Relaxed point defects in LaB3C3 (Pm-3n)

Each is one defect in a periodic cell, named by the atoms that it adds and removes. Nearby atoms may have rearranged, and its site needn't be the most stable one. Unless it was free, the lattice is the bulk crystal's, which may come from another functional.

One interstitial H atom (B48C48HLa16, charge +1), loosely relaxed in r2SCAN:
113
Lattice="9.8258 0 0 0 9.8258 0 0 0 9.8258" pbc="T T T"
B 7.383 1.226 0.001
C 8.616 2.442 0.01
B 7.377 3.675 0.003
B 2.459 6.15 0.003
C 1.222 7.401 0.019
C 3.681 7.38 0.003
B 7.377 8.586 0.008
C 7.392 0.002 1.229
C 2.51 0.068 1.233
B 0.037 2.44 1.226
B 4.936 2.458 1.218
C 2.47 4.929 1.219
C 7.378 4.903 1.228
B 9.768 7.314 1.218
B 4.909 7.375 1.215
B 1.498 0.288 2.445
C 0.095 1.194 2.447
La 2.49 7.338 2.449
B 3.736 0.023 2.453
B 6.163 0.002 2.459
C 4.935 1.24 2.451
La 7.402 2.449 2.459
La 2.542 2.609 2.455
C 0.012 3.66 2.456
C 4.946 3.691 2.458
B 1.225 4.909 2.456
B 3.707 4.935 2.453
B 6.15 4.897 2.458
B 8.603 4.89 2.455
C 0.012 6.095 2.453
C 4.899 6.143 2.453
La 7.299 7.312 2.46
C 9.568 8.442 2.466
C 4.933 8.601 2.459
B 8.596 9.8 2.457
H 0.774 8.854 2.599
C 2.506 0.06 3.671
B 0.038 2.443 3.685
B 4.941 2.461 3.694
C 2.463 4.92 3.689
C 7.371 4.896 3.686
B 9.747 7.301 3.705
B 4.912 7.375 3.694
C 7.38 9.823 3.689
La 4.933 0.01 4.925
La 9.816 0.003 4.928
B 2.472 1.24 4.918
B 7.38 1.225 4.918
C 8.615 2.441 4.911
C 1.247 2.457 4.912
C 3.705 2.463 4.921
C 6.155 2.457 4.916
B 2.468 3.691 4.923
B 7.375 3.673 4.909
La 0.001 4.889 4.925
La 4.926 4.912 4.929
B 7.368 6.12 4.932
B 2.455 6.151 4.902
C 8.583 7.315 4.942
C 1.216 7.399 4.877
C 3.678 7.379 4.911
C 6.137 7.367 4.909
B 2.454 8.607 4.909
B 7.373 8.585 4.908
B 0.013 2.447 6.142
B 4.922 2.457 6.146
C 2.463 4.924 6.137
C 7.372 4.898 6.147
B -0.001 7.359 6.141
B 4.909 7.373 6.14
C 2.461 9.824 6.138
C 7.381 9.821 6.141
C 0.005 1.22 7.365
C 4.919 1.225 7.367
La 7.381 2.449 7.373
La 2.467 2.454 7.366
C 0.012 3.678 7.374
C 4.918 3.684 7.374
B 1.237 4.909 7.369
B 3.688 4.918 7.364
B 6.146 4.901 7.372
B 8.601 4.908 7.369
C 0.017 6.134 7.363
C 4.91 6.141 7.365
La 2.457 7.365 7.363
La 7.371 7.36 7.371
C 4.924 8.596 7.37
C 9.824 8.59 7.374
B 1.236 9.816 7.37
B 3.69 9.82 7.366
B 6.153 9.818 7.373
B 8.602 9.819 7.372
B 0.015 2.45 8.596
B 4.926 2.458 8.594
C 2.456 4.918 8.596
C 7.368 4.898 8.594
B 0.001 7.364 8.598
B 4.918 7.374 8.595
C 2.459 9.818 8.594
C 7.375 9.814 8.602
La 4.935 0.008 9.813
La 9.823 0.001 9.816
B 2.476 1.241 9.82
C 1.249 2.457 9.813
C 3.704 2.463 9.823
C 6.157 2.457 9.818
B 2.467 3.693 9.809
La 4.927 4.912 9.809
La 9.825 4.894 9.814
B 7.371 6.124 9.815
C 8.59 7.324 9.813
C 6.139 7.368 9.825
B 2.457 8.605 9.817

One interstitial H atom (B48C48HLa16, charge -1), loosely relaxed in r2SCAN:
113
Lattice="9.8258 0 0 0 9.8258 0 0 0 9.8258" pbc="T T T"
La 4.868 0.056 0.002
B 7.342 1.221 0.003
C 0.982 1.96 -0.001
C 6.117 2.461 0.001
C 8.542 2.463 0.005
C 3.673 2.617 0.002
B 7.364 3.684 0.002
La 5.001 5 0
B 7.391 6.136 0.002
B 2.495 6.228 0
C 8.58 7.33 0.006
C 3.707 7.425 0.004
B 2.443 8.601 0.002
B 7.336 8.581 0.002
La 9.721 9.668 0.004
B 9.78 2.323 1.197
B 4.894 2.512 1.22
C 7.381 4.919 1.235
B 0 7.333 1.237
B 4.917 7.409 1.239
C 2.439 9.811 1.243
C 7.344 9.824 1.237
C 2.546 5.052 1.262
La 2.428 2.497 2.348
C 4.882 1.253 2.447
C 0.044 3.673 2.434
B 8.613 4.907 2.445
B 1.204 0.002 2.463
B 3.67 0.021 2.461
B 6.125 0.008 2.459
C 9.764 1.206 2.497
La 7.363 2.459 2.459
C 4.926 3.715 2.466
B 1.261 4.944 2.452
B 6.155 4.928 2.473
B 3.723 4.97 2.47
C 9.824 6.134 2.461
C 4.94 6.176 2.481
La 2.465 7.4 2.475
La 7.371 7.372 2.468
C 4.915 8.621 2.471
C 9.816 8.583 2.471
B 8.572 9.82 2.483
C 2.444 0.021 3.686
B 0.001 2.455 3.681
B 4.896 2.479 3.679
C 2.469 4.925 3.686
C 7.379 4.91 3.687
B 4.929 7.392 3.695
B 9.821 7.367 3.691
C 7.347 9.825 3.692
La 4.895 0.031 4.913
La 9.822 0.011 4.913
B 7.365 1.239 4.915
B 2.449 1.26 4.915
C 1.225 2.461 4.91
C 3.678 2.471 4.918
C 6.135 2.466 4.912
C 8.594 2.479 4.917
B 2.463 3.685 4.913
B 7.371 3.69 4.914
La 0.016 4.905 4.912
La 4.91 4.922 4.914
B 7.379 6.143 4.915
B 2.458 6.153 4.912
C 1.229 7.381 4.91
C 3.687 7.385 4.914
C 6.147 7.388 4.911
C 8.595 7.369 4.918
B 2.452 8.621 4.912
B 7.351 8.607 4.915
C 2.448 0.023 6.142
C 7.351 0.006 6.138
B 0 2.454 6.146
C 2.47 4.93 6.136
C 7.384 4.915 6.142
B 4.927 7.391 6.129
B 9.823 7.366 6.138
B 4.893 2.475 6.151
C 9.765 1.204 7.326
C 4.942 6.176 7.336
B 8.571 9.82 7.347
B 3.67 0.018 7.365
B 6.124 0.008 7.374
C 4.881 1.251 7.377
La 7.361 2.459 7.373
C 0.044 3.674 7.398
C 4.926 3.714 7.369
B 1.264 4.946 7.372
B 6.154 4.929 7.355
B 8.612 4.908 7.382
B 3.724 4.973 7.355
C 0 6.134 7.361
La 2.467 7.398 7.35
La 7.37 7.372 7.361
C 4.915 8.619 7.363
C 9.813 8.581 7.363
B 1.204 9.825 7.366
La 2.424 2.495 7.478
B 9.778 2.32 8.629
B 4.896 2.513 8.61
C 7.377 4.912 8.593
C 2.551 5.058 8.559
B 9.824 7.332 8.591
B 4.919 7.408 8.59
C 2.432 9.805 8.583
C 7.339 9.818 8.596
B 2.312 1.124 9.825
H 1.658 3.383 9.815
B 2.67 4.005 9.821
La 0.054 4.822 9.825
C 1.222 7.364 9.822
C 6.142 7.381 9.823

One interstitial H atom (B48C48HLa16, atomic moments summing to 0.7 μB), loosely relaxed in r2SCAN:
113
Lattice="9.8258 0 0 0 9.8258 0 0 0 9.8258" pbc="T T T"
La 4.891 0.032 0.002
B 2.391 1.189 0.002
B 7.342 1.231 0.003
C 6.113 2.469 -0.001
C 8.545 2.467 0.005
C 3.64 2.552 0.003
B 7.366 3.686 0.001
B 2.725 3.986 0
La 0.036 4.888 -0.001
La 5.027 4.996 0.001
B 2.49 6.207 0.001
B 7.398 6.153 0.001
C 3.703 7.404 0.005
C 8.599 7.351 0.005
B 2.453 8.609 0.001
B 7.348 8.597 0.001
La 9.76 9.731 0.001
C 2.448 0.005 1.235
C 7.352 0.006 1.232
B 9.765 2.369 1.232
B 4.89 2.495 1.222
C 7.385 4.926 1.233
C 2.531 5.006 1.244
B 0.005 7.353 1.238
B 4.918 7.4 1.24
C 4.888 1.247 2.447
La 2.446 2.48 2.424
C 0.032 3.671 2.43
B 8.608 4.911 2.447
B 1.21 0.007 2.456
B 3.674 0.014 2.458
B 6.127 0.007 2.457
B 8.575 0 2.476
C 9.768 1.214 2.482
La 7.347 2.461 2.464
C 4.916 3.707 2.462
B 1.245 4.926 2.453
B 6.152 4.926 2.47
B 3.712 4.953 2.467
C 0.002 6.136 2.457
C 4.932 6.168 2.474
La 2.466 7.391 2.47
La 7.371 7.378 2.467
C 4.912 8.615 2.468
C 9.821 8.592 2.464
C 2.442 0.014 3.684
C 7.349 0 3.691
B 4.899 2.474 3.683
B 9.817 2.456 3.684
C 2.456 4.92 3.686
C 7.375 4.908 3.686
B -0.001 7.371 3.688
B 4.922 7.386 3.693
La 4.898 0.018 4.914
La 9.816 0.006 4.915
B 2.446 1.246 4.914
B 7.362 1.236 4.915
C 1.22 2.46 4.909
C 3.675 2.467 4.917
C 6.13 2.468 4.911
C 8.59 2.474 4.918
B 2.455 3.691 4.912
B 7.366 3.69 4.913
La 0 4.911 4.913
La 4.909 4.925 4.914
B 7.376 6.144 4.914
B 2.45 6.151 4.914
C 1.226 7.382 4.91
C 3.683 7.379 4.916
C 6.144 7.383 4.911
C 8.595 7.37 4.917
B 2.45 8.615 4.913
B 7.352 8.606 4.914
C 2.448 0.02 6.143
C 7.354 0.006 6.139
B 4.897 2.472 6.145
B 9.817 2.455 6.142
C 2.459 4.924 6.14
C 7.38 4.915 6.142
B 4.921 7.387 6.134
B 9.825 7.37 6.139
C 9.768 1.214 7.341
C 4.932 6.168 7.345
B 1.211 0.005 7.373
B 3.673 0.015 7.368
B 6.126 0.007 7.373
B 8.575 0 7.352
C 4.889 1.247 7.375
La 2.446 2.478 7.403
La 7.346 2.462 7.366
C 0.032 3.671 7.404
C 4.916 3.708 7.373
B 1.246 4.928 7.373
B 6.151 4.926 7.359
B 8.607 4.911 7.38
B 3.711 4.953 7.359
C 0.002 6.136 7.363
La 2.467 7.392 7.355
La 7.37 7.378 7.359
C 4.912 8.616 7.368
C 9.821 8.592 7.369
C 7.347 0 8.598
B 9.764 2.367 8.594
B 4.893 2.498 8.605
C 7.381 4.919 8.594
C 2.53 5.004 8.581
B 0.005 7.353 8.59
B 4.92 7.4 8.588
C 2.442 9.824 8.593
C 1.045 2.13 9.824
H 1.571 3.182 9.815
C 1.229 7.377 9.822
C 6.149 7.393 9.823
